Relaxed structures from a DFT study of these cases:
- an O vacancy with added N near the interface of amorphous HfO2 on amorphous InGa3Zn2O8
- an O vacancy near the interface of amorphous HfO2 on amorphous InGa3Zn2O8

They can include metastable forms and reference structures, such as a clean host or a free molecule. Learned potentials proposed many of the starting structures, and made any amorphous part.

A periodic cell (Ga30Hf40In10NO159Zn20, charge +3), relaxed in HSE06:
260
Lattice="11 0 0 0 11 0 0 0 25.96" pbc="T T T"
O 6.329 8.406 0.005
Ga 0.864 4.947 0.162
O 0.578 1.42 0.461
Ga 1.819 9.379 0.574
O 4.405 10.954 0.651
O 4.52 5.768 0.756
O 0.577 8.052 0.814
Zn 4.824 1.868 0.943
O 10.265 5.89 0.947
O 3.455 8.478 0.926
In 9.671 2.453 1.044
O 7.716 9.968 1.35
O 1.819 5.607 1.651
O 7.203 5.863 1.715
Zn 7.292 0.845 1.78
Zn 7.113 7.969 1.785
In 9.775 9.841 1.886
O 0.989 10.372 1.948
Zn 5.708 4.577 2.038
O 3.165 1.962 2.069
Ga 4.54 9.782 2.112
Ga 1.381 1.316 2.172
O 6.207 2.624 2.175
Zn 2.651 3.845 2.239
Ga 0.467 6.823 2.291
In 3.454 6.816 2.43
O 9.081 7.813 2.373
O 9.357 0.894 2.491
O 8.905 3.704 2.532
Ga 8.914 5.58 2.534
O 0.794 3.131 2.57
O 5.274 8.096 2.842
O 5.785 0.06 3.041
O 1.673 7.878 3.218
O 4.088 4.76 3.267
O 3.332 10.205 3.445
Zn 4.074 1.065 3.634
Zn 7.543 2.916 3.641
O 10.584 5.789 3.563
Ga 1.504 9.706 3.715
Ga 0.261 4.133 4.026
O 1.138 0.749 4.07
O 10.241 9.663 4.079
O 8.158 6.049 4.281
In 10.048 0.808 4.524
In 9.028 7.936 4.517
Ga 6.707 10.634 4.546
O 3.615 6.88 4.689
Ga 5.492 7.832 4.696
O 7.098 8.877 4.75
O 7.982 0.972 4.966
Ga 3.509 5.003 5.02
O 10.237 2.963 5.053
O 1.697 4.664 5.13
O 3.657 2.07 5.171
O 6.648 3.585 5.171
Ga 7.265 5.228 5.614
O 1.621 9.36 5.579
O 5.913 6.428 5.785
Ga 2.74 7.986 5.871
In 1.939 1.238 5.951
O 5.838 0.195 6.074
Zn 5.074 2.872 6.149
O 4.508 8.669 6.267
O 9.714 7.807 6.499
O 10.796 0.312 6.591
Zn 10.951 9.283 6.567
Ga 7.451 1.126 6.773
O 3.972 4.498 6.754
Ga 10.366 3.246 6.851
Zn 1.529 5.189 7.058
Ga 4.665 10.299 7.145
O 1.093 2.653 7.236
O 8.087 5.199 7.292
O 2 7.12 7.303
O 2.989 0.058 7.364
Zn 5.417 7.219 7.435
O 10.666 4.948 7.456
O 6.278 2.273 7.607
Ga 9.506 6.387 7.642
O 9.02 2.245 7.665
O 8.268 10.683 7.695
Ga 9.9 0.435 8.247
O 7.066 7.582 8.474
In 7.583 3.681 8.649
Ga 4.07 4.585 8.658
Ga 7.435 9.35 8.674
O 0.185 9.746 8.699
O 5.707 10.104 8.682
Ga 2 10.27 8.741
Zn 1.747 2.382 8.942
O 4.356 6.606 8.922
O 3.711 2.758 9.131
Ga 2.578 7.215 9.088
Zn 5.457 1.622 9.248
O 2.254 5.198 9.174
O 3.277 9.047 9.177
O 5.816 4.569 9.272
O 9.874 6.974 9.377
O 1.957 0.63 9.935
O 9.866 0.919 10.06
In 6.266 6.447 10.055
O 8.679 9.405 10.107
O 7.149 2.283 10.179
Ga 10.576 8.596 10.21
O 1.323 7.658 10.43
Ga 4.58 9.761 10.371
O 8.095 4.998 10.567
O 4.778 0.548 10.67
O 1.027 2.89 10.717
Ga 1.71 4.619 10.848
Ga 9.6 5.966 10.909
Ga 8.29 1.13 10.985
Zn 0.499 0.477 11.139
In 3.326 1.951 11.133
O 6.033 8.698 11.056
O 3.322 4.055 11.573
O 0.103 5.152 11.603
Ga 7.679 9.269 11.637
Zn 7.298 3.678 11.819
O 0.332 9.587 11.804
O 5.391 6.295 11.872
O 3.554 9.112 11.981
N 9.616 7.498 12.094
Ga 1.795 8.268 12.179
O 7.457 10.975 12.21
In 10.531 2.986 12.379
O 8.553 2.235 12.462
Ga 4.595 4.848 12.56
O 8.406 7.937 12.665
Zn 5.141 7.987 12.703
O 2.152 6.55 12.923
O 0.304 1.143 12.985
O 3.167 1.097 12.951
O 5.886 3.638 13.063
O 10.49 7.41 13.195
O 1.253 3.635 13.548
Zn 10.518 10.344 13.457
Zn 3.362 10.26 13.577
O 9.67 4.395 13.685
Hf 0.436 5.49 13.799
Hf 7.403 0.965 14.129
O 2.118 8.726 14.201
Hf 1.958 1.903 14.31
O 4.249 5.316 14.329
O 4.958 8.059 14.607
O 8.887 10.787 14.595
Hf 3.161 6.983 14.749
Zn 9.52 7.724 14.934
O 5.793 1.929 15.069
O 6.175 10.54 15.139
Hf 5.343 3.865 15.23
O 0.246 10.478 15.209
O 8.621 2.231 15.283
O 2.965 0.056 15.355
O 1.698 5.691 15.353
O 3.236 2.904 15.545
O 10.174 5.951 15.535
O 7.08 4.939 15.556
Hf 8.954 4.238 15.669
O 0.73 1.878 15.917
Hf 9.972 0.853 16.098
O 8.067 8.083 16.052
Hf 6.152 8.759 16.241
Hf 1.574 9.466 16.202
Hf 4.729 0.628 16.318
O 2.659 7.671 16.632
O 10.916 8.107 16.676
O 0.01 4.076 16.964
Hf 0.67 6.179 17.064
Hf 1.901 3.022 17.241
O 5.339 3.998 17.221
O 4.657 9.734 17.229
O 5.475 7.176 17.409
O 8.473 4.377 17.625
O 9.893 10.434 17.569
O 6.013 1.135 17.771
O 3.529 1.799 17.898
O 9.6 1.894 17.868
Hf 6.783 5.56 17.851
Hf 8.974 8.577 17.874
O 2.136 10.164 17.927
O 2.169 4.891 18.03
O 7.216 9.588 18.032
Hf 3.68 8.098 18.429
O 1.084 1.841 18.698
O 8.158 6.861 18.681
Hf 10.09 3.691 18.84
Hf 5.288 2.812 18.909
O 10.756 5.801 18.869
O 1.698 7.602 19.057
Hf 10.199 0.533 19.259
Hf 6.585 0.061 19.433
Hf 2.715 0.521 19.387
O 6.128 4.732 19.521
O 3.886 6.457 19.629
O 10.092 8.412 19.577
O 7.001 2.126 19.869
Hf 1.799 5.691 19.938
O 3.634 9.479 19.965
O 4.694 0.994 20.068
O 8.843 4.535 20.172
O 0.846 10.755 20.187
O 8.505 10.82 20.154
O 0.728 3.99 20.334
Hf 9.443 6.479 20.436
O 9.908 2.143 20.484
O 4.165 3.475 20.462
Hf 0.845 8.77 20.576
O 6.265 9.859 21.079
O 2.372 1.639 21.181
Hf 4.752 5.357 21.201
Hf 7.656 3.349 21.336
O 0.392 6.792 21.303
O 8.109 7.708 21.355
Hf 0.592 2.406 21.567
O 2.693 5.665 21.743
Hf 4.439 9.091 21.863
Hf 8.201 9.647 21.89
O 6.624 4.94 22.037
O 5.338 7.228 22.014
O 2.338 8.48 22.041
O 10.336 9.495 21.994
Hf 4.217 2.053 22.056
O 9.111 5.646 22.409
O 6.237 2.208 22.518
O 4.211 10.997 22.541
O 4.227 4.018 22.919
O 8.712 2.863 22.983
Hf 7.269 6.697 22.953
Hf 1.688 6.833 23.084
O 0.513 3.536 23.194
O 0.453 1.004 23.281
O 7.314 8.713 23.548
O 8.738 10.799 23.541
Hf 10.728 10.216 23.808
Hf 9.656 4.442 23.924
O 0.414 8.271 24
O 4.281 8.945 24.025
O 3.192 1.764 24.081
Hf 7.119 2.219 24.409
O 3.135 6.385 24.416
O 0.343 5.851 24.495
O 5.822 5.989 24.497
O 6.097 0.336 24.647
Hf 3.949 10.887 24.57
Hf 1.285 2.228 24.724
O 8.571 6.485 24.686
Hf 4.162 4.518 24.8
O 1.926 10.38 25.014
O 8.084 3.895 25.151
Hf 7.53 10.007 25.187
O 5.453 3.046 25.412
Hf 10.224 7.41 25.395
Hf 4.67 7.494 25.372
O 9.639 9.437 25.54
O 10.704 3.556 25.57
O 2.364 3.862 25.588
Zn 7.249 5.491 25.811
O 8.184 1.258 25.913

A periodic cell (Ga30Hf40In10NO159Zn20, charge +2, net moment 1 μB), relaxed in HSE06:
260
Lattice="11 0 0 0 11 0 0 0 25.96" pbc="T T T"
O 6.321 8.416 0.018
Ga 0.888 4.867 0.205
O 0.624 1.327 0.38
Ga 1.832 9.357 0.582
O 4.316 0 0.666
O 4.533 5.765 0.744
O 0.556 8.063 0.85
O 3.48 8.479 0.927
Zn 4.784 1.905 0.982
O 10.3 5.862 0.968
In 9.722 2.475 1.09
O 7.75 9.969 1.333
Zn 7.321 0.868 1.726
O 1.845 5.542 1.696
O 7.213 5.881 1.712
Zn 7.106 7.99 1.788
In 9.805 9.828 1.868
Zn 5.728 4.595 2.04
O 1.045 10.37 1.976
Ga 1.4 1.309 2.107
Ga 4.538 9.797 2.098
O 3.152 2.036 2.151
O 6.233 2.652 2.181
Ga 0.53 6.807 2.299
O 0.61 3.062 2.365
In 3.496 6.793 2.432
O 9.054 7.81 2.388
O 9.389 0.889 2.461
Zn 2.602 3.85 2.648
O 8.951 3.765 2.617
Ga 8.908 5.664 2.557
O 5.267 8.104 2.864
O 5.809 0.079 2.951
O 1.745 7.896 3.175
O 4.23 4.868 3.318
O 3.397 10.239 3.491
O 10.596 5.839 3.581
Zn 4.13 1.094 3.665
Zn 7.525 2.966 3.666
Ga 1.593 9.721 3.732
Ga 0.113 4.092 3.832
O 1.172 0.812 4.062
O 10.205 9.711 4.078
O 8.16 6.106 4.322
In 10.071 0.84 4.494
In 8.999 8.004 4.53
Ga 6.742 10.693 4.46
O 1.842 4.288 4.597
Ga 5.46 7.876 4.719
O 3.564 6.891 4.766
O 7.071 8.941 4.757
O 7.982 1.084 4.859
O 10.28 2.979 5.042
Ga 3.48 5.035 5.039
O 3.741 2.217 5.135
O 6.685 3.66 5.24
O 1.583 9.307 5.564
Ga 7.291 5.312 5.688
O 5.908 6.494 5.841
O 5.79 0.374 5.885
In 1.923 1.603 5.855
Ga 2.724 7.987 5.967
Zn 5.049 3.044 6.216
O 4.489 8.771 6.245
O 9.678 7.947 6.499
Zn 10.92 9.42 6.537
O 10.834 0.462 6.584
Ga 7.356 1.328 6.631
Ga 10.386 3.479 6.79
O 3.758 4.597 6.857
Ga 4.599 10.492 6.953
O 2.92 0.224 7.174
O 1.13 2.921 7.273
O 10.799 5.183 7.269
Zn 1.732 5.121 7.423
O 8.145 5.312 7.358
O 2.04 7.113 7.41
Zn 5.497 7.412 7.456
O 6.268 2.428 7.608
O 9.036 2.469 7.564
Ga 9.559 6.518 7.616
O 8.227 10.915 7.554
Ga 9.812 0.763 8.109
O 7.052 7.933 8.489
O 5.581 10.508 8.502
O 0.298 9.674 8.566
Ga 7.253 9.729 8.609
Ga 2.006 10.427 8.561
In 7.641 3.706 8.754
Ga 4.205 4.663 8.867
O 4.458 6.709 8.917
Zn 1.768 2.575 9.005
O 3.791 2.829 9.131
O 3.215 9.154 9.112
Zn 5.435 1.515 9.217
Ga 2.697 7.268 9.159
O 2.411 5.279 9.427
O 9.904 7.079 9.403
O 5.979 4.758 9.451
O 1.893 0.719 9.831
O 9.932 1.066 9.911
Ga 10.953 8.53 9.977
O 7.093 2.145 10.149
In 6.283 6.74 10.149
O 8.142 10.102 10.21
O 8.682 4.358 10.508
O 1.445 7.591 10.521
Ga 4.223 9.842 10.514
O 4.63 0.568 10.712
O 1.203 3.073 10.797
Ga 8.254 0.924 10.857
Ga 9.562 5.914 10.875
Zn 0.436 0.39 11.022
O 5.691 8.775 11.004
In 3.266 2.017 11.162
Ga 1.889 4.84 11.244
N 8.087 6.996 11.468
O 0.074 9.493 11.63
O 3.523 4.024 11.671
O 0.071 5.274 11.667
Ga 7.237 9.441 11.671
Zn 7.443 3.443 11.795
O 5.217 6.372 11.88
O 3.282 9.137 12.032
In 10.511 2.974 12.2
O 7.032 0.048 12.394
O 8.675 1.948 12.373
O 8.115 7.96 12.379
Ga 1.457 8.066 12.428
Ga 4.831 4.811 12.613
Zn 4.852 8.017 12.713
O 2.206 6.318 12.84
O 0.35 1.077 12.868
O 3.179 1.137 13.002
O 6.139 3.649 13.151
O 1.218 3.642 13.439
O 10.805 7.452 13.404
Zn 10.438 10.357 13.377
Zn 3.205 10.279 13.574
O 9.621 4.254 13.706
Hf 0.266 5.492 13.829
Hf 7.318 0.885 14.187
Hf 1.896 1.973 14.241
O 2.133 8.554 14.239
O 4.302 5.199 14.373
O 8.864 10.712 14.549
O 4.929 7.955 14.639
Hf 3.15 6.812 14.764
Zn 9.728 7.809 14.973
O 5.67 1.823 15.089
O 0.213 10.316 15.155
O 6.188 10.446 15.239
O 8.585 2.144 15.319
Hf 5.344 3.765 15.299
O 1.633 5.599 15.34
O 2.942 10.925 15.382
O 3.153 2.894 15.557
O 10.091 5.869 15.601
Hf 8.934 4.141 15.698
O 7.058 4.868 15.671
O 0.699 1.78 15.862
O 8.131 8.054 16.003
Hf 9.96 0.741 16.059
Hf 6.175 8.621 16.227
Hf 1.578 9.358 16.188
Hf 4.695 0.467 16.353
O 2.669 7.545 16.645
O 10.944 8.009 16.728
O 10.993 3.967 16.974
Hf 0.656 6.067 17.071
Hf 1.878 2.917 17.227
O 5.301 3.912 17.276
O 4.671 9.585 17.256
O 5.505 7.059 17.427
O 9.895 10.328 17.539
O 8.463 4.24 17.676
O 5.999 1.032 17.782
O 9.607 1.784 17.848
O 3.515 1.69 17.889
Hf 6.788 5.44 17.884
Hf 8.971 8.474 17.871
O 2.145 10.05 17.925
O 2.16 4.785 18.022
O 7.219 9.47 18.047
Hf 3.693 7.989 18.425
O 1.074 1.704 18.681
O 8.17 6.753 18.68
Hf 5.273 2.695 18.931
Hf 10.08 3.583 18.85
O 10.758 5.698 18.887
O 1.716 7.497 19.077
Hf 10.218 0.427 19.224
Hf 2.709 0.415 19.386
Hf 6.594 10.957 19.427
O 6.175 4.582 19.579
O 3.904 6.332 19.617
O 10.104 8.323 19.577
O 6.996 2.014 19.879
Hf 1.808 5.584 19.936
O 3.635 9.379 19.968
O 4.681 0.902 20.071
O 8.518 10.723 20.135
O 8.879 4.446 20.227
O 0.853 10.654 20.191
O 0.749 3.878 20.315
Hf 9.453 6.404 20.446
O 9.916 2.031 20.458
O 4.15 3.398 20.473
Hf 0.861 8.674 20.573
O 6.271 9.793 21.087
O 2.368 1.55 21.171
Hf 4.752 5.282 21.221
Hf 7.605 3.292 21.318
O 0.398 6.702 21.308
O 8.106 7.652 21.341
Hf 0.581 2.303 21.547
O 2.695 5.592 21.748
Hf 4.445 9.031 21.866
Hf 8.222 9.588 21.885
O 5.334 7.168 22.004
O 10.347 9.413 22.002
Hf 4.2 1.985 22.064
O 6.626 4.894 22.068
O 2.341 8.408 22.051
O 9.12 5.637 22.436
O 6.216 2.153 22.529
O 4.221 10.941 22.544
O 4.233 3.967 22.933
O 8.686 2.828 22.966
Hf 7.274 6.66 22.957
Hf 1.687 6.763 23.089
O 0.477 3.476 23.151
O 0.468 0.939 23.258
O 7.306 8.678 23.542
O 8.76 10.746 23.533
Hf 10.756 10.152 23.808
Hf 9.664 4.387 23.903
O 0.429 8.203 24.006
O 4.299 8.908 24.021
O 3.188 1.704 24.058
Hf 7.11 2.207 24.418
O 3.149 6.362 24.414
O 0.355 5.79 24.516
O 5.835 5.976 24.498
Hf 3.949 10.843 24.573
O 6.105 0.304 24.684
Hf 1.284 2.199 24.685
O 8.569 6.499 24.705
Hf 4.159 4.497 24.807
O 1.935 10.287 24.983
O 8.073 3.896 25.126
Hf 7.553 9.976 25.172
O 5.445 3.024 25.427
Hf 10.246 7.353 25.404
Hf 4.684 7.468 25.37
O 2.355 3.834 25.506
O 9.661 9.398 25.535
O 10.702 3.512 25.556
Zn 7.264 5.486 25.814
O 8.214 1.283 25.906

A periodic cell (Ga30Hf40In10NO159Zn20, charge +2, net moment 1 μB), relaxed in HSE06:
260
Lattice="11 0 0 0 11 0 0 0 25.96" pbc="T T T"
O 6.326 8.411 0.005
Ga 0.88 4.879 0.198
O 0.612 1.337 0.387
Ga 1.822 9.354 0.577
O 4.52 5.769 0.732
O 4.332 10.996 0.665
O 0.608 8.005 0.798
O 3.477 8.482 0.926
Zn 4.758 1.909 0.983
O 10.277 5.862 0.962
In 9.705 2.477 1.095
O 7.716 9.978 1.336
Zn 7.286 0.87 1.743
O 1.828 5.529 1.7
O 7.2 5.888 1.712
Zn 7.096 7.99 1.79
In 9.771 9.847 1.88
O 0.992 10.353 1.956
Ga 1.371 1.306 2.124
Zn 5.721 4.596 2.051
Ga 4.53 9.793 2.106
O 3.126 2.033 2.154
O 6.205 2.637 2.168
Ga 0.496 6.793 2.29
O 0.579 3.05 2.398
In 3.466 6.8 2.425
O 9.06 7.826 2.381
O 9.35 0.894 2.477
O 8.889 3.745 2.594
Ga 8.886 5.632 2.564
Zn 2.587 3.849 2.665
O 5.256 8.099 2.863
O 5.782 0.072 3.011
O 1.693 7.888 3.176
O 4.222 4.881 3.314
O 3.345 10.222 3.459
O 10.567 5.815 3.574
Zn 4.073 1.068 3.669
Zn 7.496 2.934 3.666
Ga 1.538 9.709 3.725
Ga 0.131 4.089 3.878
O 1.148 0.784 4.061
O 10.202 9.707 4.094
O 8.137 6.099 4.322
In 10.047 0.845 4.508
In 8.992 7.991 4.525
Ga 6.707 10.677 4.524
O 1.854 4.339 4.588
Ga 5.452 7.85 4.72
O 3.538 6.921 4.754
O 7.059 8.914 4.766
O 7.962 1.055 4.92
O 10.242 2.976 5.048
Ga 3.495 5.068 5.043
O 3.687 2.127 5.18
O 6.599 3.662 5.175
O 1.588 9.339 5.574
Ga 7.268 5.269 5.677
O 5.857 6.426 5.811
In 1.906 1.426 5.931
O 5.819 0.284 6.018
Ga 2.712 8.005 5.983
Zn 5.027 2.982 6.185
O 4.488 8.727 6.271
O 9.686 7.916 6.494
Zn 10.914 9.409 6.533
O 10.834 0.451 6.583
Ga 7.402 1.256 6.726
Ga 10.385 3.395 6.816
O 3.718 4.616 6.864
Ga 4.642 10.389 7.087
O 10.816 5.117 7.242
O 2.967 0.156 7.289
O 1.13 2.843 7.277
O 8.176 5.193 7.315
Zn 1.732 5.141 7.393
O 2.01 7.142 7.426
Zn 5.421 7.301 7.446
O 6.259 2.416 7.569
O 9.067 2.368 7.63
Ga 9.558 6.443 7.563
O 8.276 10.82 7.614
Ga 9.866 0.641 8.207
O 7.066 7.734 8.376
Ga 7.407 9.498 8.581
O 0.208 9.809 8.6
O 5.686 10.288 8.62
Ga 2.002 10.391 8.675
In 7.651 3.657 8.812
Ga 4.186 4.704 8.857
Zn 1.764 2.596 9.016
O 4.401 6.708 8.959
O 3.776 2.873 9.137
O 3.245 9.14 9.146
Zn 5.442 1.536 9.17
Ga 2.602 7.305 9.212
O 9.918 6.984 9.331
O 5.983 4.755 9.397
O 2.367 5.331 9.47
O 1.885 0.74 9.881
O 9.902 1.001 10.047
O 7.152 1.982 9.953
Ga 10.585 8.682 9.989
O 8.671 9.441 10.024
In 6.307 6.707 10.124
Ga 4.478 9.833 10.412
O 1.253 7.77 10.481
O 8.766 4.253 10.576
O 4.695 0.603 10.666
O 1.237 3.09 10.82
Ga 9.641 5.852 10.773
O 5.971 8.789 10.949
Ga 8.289 1.147 10.995
Zn 0.481 0.375 11.104
In 3.308 2.019 11.137
Ga 1.93 4.866 11.27
N 8.126 6.815 11.492
Ga 7.627 9.284 11.533
O 3.538 4.013 11.726
O 0.094 5.253 11.677
O 10.994 9.541 11.734
O 5.223 6.411 11.861
O 3.557 9.183 11.959
In 10.56 2.998 12.172
O 7.487 10.927 12.23
Zn 7.872 3.991 12.395
O 8.142 7.745 12.446
Ga 1.311 8.071 12.377
O 8.619 2.114 12.531
Ga 4.857 4.851 12.6
Zn 5.035 8.098 12.689
O 2.158 6.331 12.77
O 0.312 1.122 12.914
O 3.156 1.15 12.968
O 6.196 3.78 13.223
O 10.768 7.452 13.414
Zn 10.404 10.39 13.423
O 1.125 3.638 13.533
Zn 3.263 10.277 13.479
O 9.458 4.389 13.628
Hf 0.236 5.514 13.821
Hf 7.397 0.945 14.118
O 2.123 8.61 14.101
Hf 1.901 1.952 14.253
O 4.272 5.229 14.356
O 4.956 7.96 14.624
O 8.851 10.745 14.621
Hf 3.149 6.873 14.667
O 5.734 1.867 15.03
Zn 9.727 7.817 14.992
O 6.181 10.475 15.142
O 0.208 10.348 15.173
O 8.599 2.178 15.315
Hf 5.328 3.803 15.289
O 1.626 5.684 15.301
O 2.962 10.945 15.318
O 3.184 2.89 15.54
O 10.09 5.865 15.602
O 7.059 4.908 15.702
Hf 8.926 4.168 15.758
O 0.728 1.777 15.895
O 8.129 8.076 15.999
Hf 9.968 0.77 16.096
Hf 1.621 9.404 16.144
Hf 6.174 8.662 16.191
Hf 4.727 0.508 16.29
O 2.709 7.61 16.569
O 10.957 8.032 16.701
O 10.993 3.982 16.967
Hf 0.669 6.098 17.059
Hf 1.892 2.935 17.23
O 4.679 9.636 17.207
O 5.297 3.94 17.272
O 5.51 7.109 17.428
O 9.892 10.352 17.557
O 8.457 4.26 17.698
O 6.001 1.058 17.751
O 3.519 1.716 17.877
O 9.605 1.81 17.867
Hf 6.772 5.479 17.885
Hf 8.966 8.5 17.867
O 2.147 10.09 17.885
O 2.166 4.817 17.998
O 7.22 9.503 18.034
Hf 3.702 8.012 18.39
O 1.078 1.744 18.686
O 8.169 6.777 18.675
Hf 5.274 2.717 18.92
Hf 10.104 3.603 18.866
O 10.759 5.716 18.874
O 1.716 7.515 19.028
Hf 10.214 0.444 19.245
Hf 2.717 0.438 19.366
Hf 6.588 10.98 19.413
O 6.167 4.612 19.575
O 3.901 6.359 19.602
O 10.104 8.339 19.566
O 6.997 2.036 19.865
Hf 1.816 5.612 19.921
O 3.64 9.395 19.937
O 4.686 0.917 20.052
O 8.511 10.748 20.136
O 8.885 4.458 20.226
O 0.865 10.665 20.164
O 0.761 3.904 20.311
Hf 9.454 6.42 20.441
O 9.929 2.052 20.474
O 4.152 3.411 20.465
Hf 0.863 8.689 20.554
O 6.27 9.809 21.074
O 2.374 1.561 21.161
Hf 4.752 5.298 21.214
Hf 7.607 3.305 21.32
O 0.405 6.721 21.286
O 8.109 7.667 21.336
Hf 0.597 2.329 21.555
O 2.695 5.611 21.735
Hf 4.442 9.044 21.852
Hf 8.218 9.601 21.881
O 5.336 7.183 21.992
O 2.342 8.42 22.031
O 10.351 9.446 21.979
Hf 4.201 2 22.062
O 6.625 4.905 22.063
O 9.124 5.649 22.427
O 6.217 2.162 22.52
O 4.216 10.951 22.535
O 4.229 3.979 22.924
O 8.68 2.844 22.97
Hf 7.276 6.67 22.954
Hf 1.683 6.776 23.082
O 0.477 3.492 23.157
O 0.47 0.952 23.253
O 7.314 8.685 23.539
O 8.762 10.751 23.534
Hf 10.753 10.165 23.801
Hf 9.653 4.404 23.913
O 0.406 8.211 23.978
O 4.298 8.916 24.01
O 3.183 1.71 24.053
Hf 7.103 2.212 24.421
O 3.145 6.375 24.4
O 0.352 5.8 24.509
O 5.832 5.984 24.489
Hf 3.947 10.849 24.568
O 6.099 0.305 24.666
Hf 1.278 2.207 24.693
O 8.569 6.48 24.696
Hf 4.154 4.506 24.805
O 1.932 10.294 24.981
O 8.065 3.895 25.136
Hf 7.547 9.988 25.175
O 5.431 3.024 25.418
Hf 10.24 7.364 25.398
Hf 4.68 7.476 25.367
O 2.348 3.844 25.498
O 9.661 9.404 25.547
O 10.694 3.518 25.558
Zn 7.253 5.49 25.814
O 8.198 1.273 25.904
